Relaxed structures from a DFT study of an O vacancy near the interface of amorphous HfO2 on amorphous In3GaZn2O8

They can include metastable forms and reference structures, such as a clean host or a free molecule. Learned potentials proposed many of the starting structures, and made any amorphous part.

A reaction's end (Ga10H2Hf40In30O159Zn20, charge +2), relaxed in HSE06:
261
Lattice="11 0 0 0 11 0 0 0 26.6804" pbc="T T T"
O 7.823 1.016 0.005
H 7.356 3.347 0.135
In 1.775 9.237 0.162
O 5.011 10.878 0.511
O 4.561 4.96 0.561
O 3.513 8.123 0.58
Ga 0.814 4.112 0.755
O 10.488 5.397 0.936
In 9.6 1.838 0.969
O 0.584 7.679 0.997
Zn 5.043 1.748 1.128
O 7.426 9.63 1.491
O 9.005 7.455 1.615
O 7.062 5.616 1.738
O 0.546 2.585 1.831
In 9.672 9.48 1.769
O 0.717 10.144 1.802
In 1.803 0.933 2.014
O 1.968 5.032 1.955
In 3.71 6.392 1.953
In 4.71 9.462 1.97
Zn 5.781 4.222 2.088
Zn 7.19 0.424 2.243
O 6.447 2.389 2.339
Zn 7.142 7.79 2.288
O 3.529 2.111 2.388
In 8.958 5.287 2.437
Ga 0.813 6.459 2.398
O 9.219 0.421 2.468
O 9.16 3.215 2.803
O 5.225 7.636 2.826
O 3.048 10.399 2.925
O 2.222 7.368 3.175
Zn 3.071 3.787 3.294
O 4.612 5.014 3.453
O 5.735 10.732 3.471
O 10.597 5.993 3.671
In 1.526 9.191 3.716
Zn 4.17 0.823 3.844
Zn 7.639 2.505 3.924
O 10.314 9.142 3.889
In 0.002 3.355 4.028
O 0.678 1.262 4.237
O 8.038 5.692 4.348
O 7.328 8.187 4.409
In 9.915 0.152 4.534
In 5.668 6.499 4.661
In 9.313 7.41 4.693
O 1.867 3.94 4.76
O 7.963 0.71 4.884
In 6.624 9.925 5.24
O 3.463 1.3 5.502
O 7.076 3.129 5.687
O 9.843 3.668 5.68
O 3.799 6.875 5.704
O 1.831 9.246 5.758
Ga 8.139 4.662 5.899
In 2.594 5.219 6.236
In 1.533 1.114 6.254
O 4.74 9.683 6.257
O 6.359 5.586 6.356
O 10.655 0.046 6.512
Ga 3.347 8.448 6.536
O 9.851 7.957 6.58
Ga 4.268 0.373 6.904
In 7.629 1.406 6.928
Zn 5.531 3.59 6.897
Zn 0.309 9.175 6.993
O 7.429 10.319 7.126
O 5.575 1.551 7.376
O 3.859 4.254 7.503
O 8.837 5.289 7.505
O 1.025 5.504 7.492
In 10.601 3.955 7.699
O 2.745 0.253 7.896
O 0.869 2.227 7.932
Ga 9.159 7.028 7.974
O 9.082 2.288 8.056
Zn 6.359 6.064 8.193
O 2.847 8.103 8.276
In 10.318 0.579 8.581
O 7.546 7.558 8.745
O 6.345 4.081 8.798
O 0.49 9.766 8.868
Zn 1.497 6.716 8.986
In 7.051 9.667 9.059
O 10.442 7.019 9.297
Zn 5.425 1.322 9.402
Zn 2.143 1.926 9.385
In 2.628 9.785 9.542
In 4.317 4.46 9.561
O 5.031 10.382 9.553
O 7.296 1.238 9.695
In 8.038 3.358 9.729
O 9.05 10.047 9.715
O 10.058 4.221 9.805
O 5.283 6.411 9.848
O 3.996 2.45 9.9
O 2.67 5.652 10.264
Ga 10.521 8.805 10.27
O 10.433 1.191 10.538
O 1.359 8.052 10.731
O 2.331 0.442 10.764
Ga 9.821 5.905 10.781
In 7.02 7.072 11.001
O 8.026 5.282 11.144
In 3.783 7.193 11.123
O 6.678 9.092 11.149
In 8.513 0.583 11.235
O 1.659 2.951 11.213
O 9.189 7.671 11.324
Ga 5.192 10.136 11.521
In 10.62 3.021 11.595
O 3.608 9.153 11.568
O 8.522 2.708 11.748
Zn 0.763 0.392 11.864
In 3.582 1.91 11.948
O 4.057 4.064 12.111
In 2.049 4.776 12.121
O 10.816 9.694 12.097
O 5.44 0.87 12.229
O 10.895 5.241 12.173
O 5.408 6.764 12.553
In 1.339 8.336 12.809
Zn 8.069 4.229 12.867
O 8.07 10.728 13.025
In 9.125 8.816 13.078
O 10.844 1.518 13.201
Ga 5.01 5.097 13.249
O 2.595 6.594 13.21
O 2.644 1.043 13.625
O 5.245 9.87 13.721
O 6.423 4.082 13.765
O 10.705 7.516 13.873
O 1.238 3.946 13.976
Zn 5.868 8.049 14.019
O 7.731 7.742 14.064
Hf 6.412 0.393 14.236
O 9.201 4.648 14.391
Hf 10.989 5.604 14.355
Zn 3.414 10.38 14.354
Zn 9.823 0.743 14.743
Hf 1.201 2.05 14.724
O 2.252 8.776 14.703
O 4.37 5.291 15.001
O 5.214 1.928 15.075
Hf 3.174 6.963 15.334
O 8.157 0.281 15.445
O 0.555 0.033 15.498
Zn 8.282 6.754 15.552
O 10.402 2.475 15.713
Hf 5.866 3.874 15.728
O 4.893 8.001 15.714
O 1.482 5.93 15.829
O 2.406 2.398 16.343
O 7.532 2.733 16.342
O 10 5.968 16.267
O 3.227 10.697 16.321
O 5.904 10.816 16.252
Hf 9.199 3.934 16.389
O 7.038 5.396 16.365
Hf 1.441 9.723 16.68
Hf 4.351 1.275 16.831
O 7.636 7.954 17.054
Hf 7.8 0.865 17.331
O 4.801 3.373 17.348
O 2.537 7.765 17.302
O 10.841 8.279 17.341
Hf 5.843 8.971 17.281
Hf 0.6 6.368 17.627
O 10.974 4.066 17.678
O 9.554 10.726 17.927
Hf 1.757 3.154 18.057
O 8.557 4.603 18.237
O 5.934 1.285 18.337
Hf 7.016 6.014 18.348
Hf 9.1 8.778 18.304
O 5.267 7.339 18.377
O 7.264 10.049 18.504
O 1.772 10.321 18.545
O 3.308 1.913 18.719
O 8.946 1.977 18.676
O 2.091 5.07 18.712
O 4.703 9.801 18.863
Hf 3.458 8.139 19.179
O 0.645 1.94 19.266
Hf 5.188 3.012 19.412
O 5.993 4.804 19.448
O 8.286 7.178 19.442
Hf 9.894 3.664 19.491
O 10.644 5.912 19.521
Hf 9.879 0.448 19.837
O 1.466 7.701 19.772
Hf 2.494 0.531 20.018
O 10.06 9.212 20.047
Hf 6.17 0.007 20.116
O 6.733 2.27 20.563
Hf 1.535 5.774 20.617
O 3.657 6.635 20.552
O 4.499 1.024 20.727
O 8.63 4.58 20.794
O 2.938 9.611 20.848
O 8.122 10.867 20.915
O 0.579 0.095 21.03
O 0.495 4.015 20.982
O 4.197 3.73 21.074
Hf 9.313 6.439 21.093
O 9.601 2.14 21.187
Hf 0.728 8.998 21.261
O 2.306 1.895 21.618
O 5.911 9.734 21.76
O 0.164 6.983 21.935
Hf 7.526 3.351 22.017
O 7.952 7.642 22.036
Hf 0.428 2.218 22.054
Hf 4.448 5.519 22.084
O 6.467 5.102 22.415
O 2.35 5.651 22.506
Hf 4.083 2.21 22.57
Hf 4.018 9.311 22.638
Hf 7.936 9.596 22.556
O 10.038 9.408 22.781
O 2.014 8.593 22.899
O 6.11 2.17 23.13
O 9.034 5.531 23.058
O 3.975 0.206 23.214
O 4.768 7.407 23.186
O 4.16 4.11 23.57
O 0.489 0.752 23.712
Hf 7.345 6.525 23.711
O 0.337 3.324 23.756
Hf 1.483 6.885 23.819
O 8.387 3.032 23.953
O 8.436 10.983 24.168
O 7.314 8.517 24.31
O 3.052 2.053 24.525
Hf 9.83 4.407 24.564
Hf 10.344 10.285 24.6
Hf 7.124 1.621 24.85
O 3.822 9.303 24.817
O 6.056 10.922 24.872
O 5.823 5.886 25.008
O 0.061 6.001 24.96
O 2.937 6.259 25.128
O 0.547 8.59 25.21
Hf 4.075 0.35 25.283
Hf 1.03 1.919 25.28
Hf 4.511 7.486 25.368
Hf 3.895 4.023 25.525
O 8.508 6.018 25.524
O 5.227 2.368 25.891
Hf 7.207 9.71 26.087
O 10.721 0.603 26.177
O 10.4 3.192 26.168
O 2.046 3.572 26.197
O 9.246 9.148 26.183
H 7.676 3.859 26.37
Hf 10.117 7.186 26.396
O 2.322 0.353 26.451
Zn 6.821 6.12 26.645
O 6.086 8.08 26.602
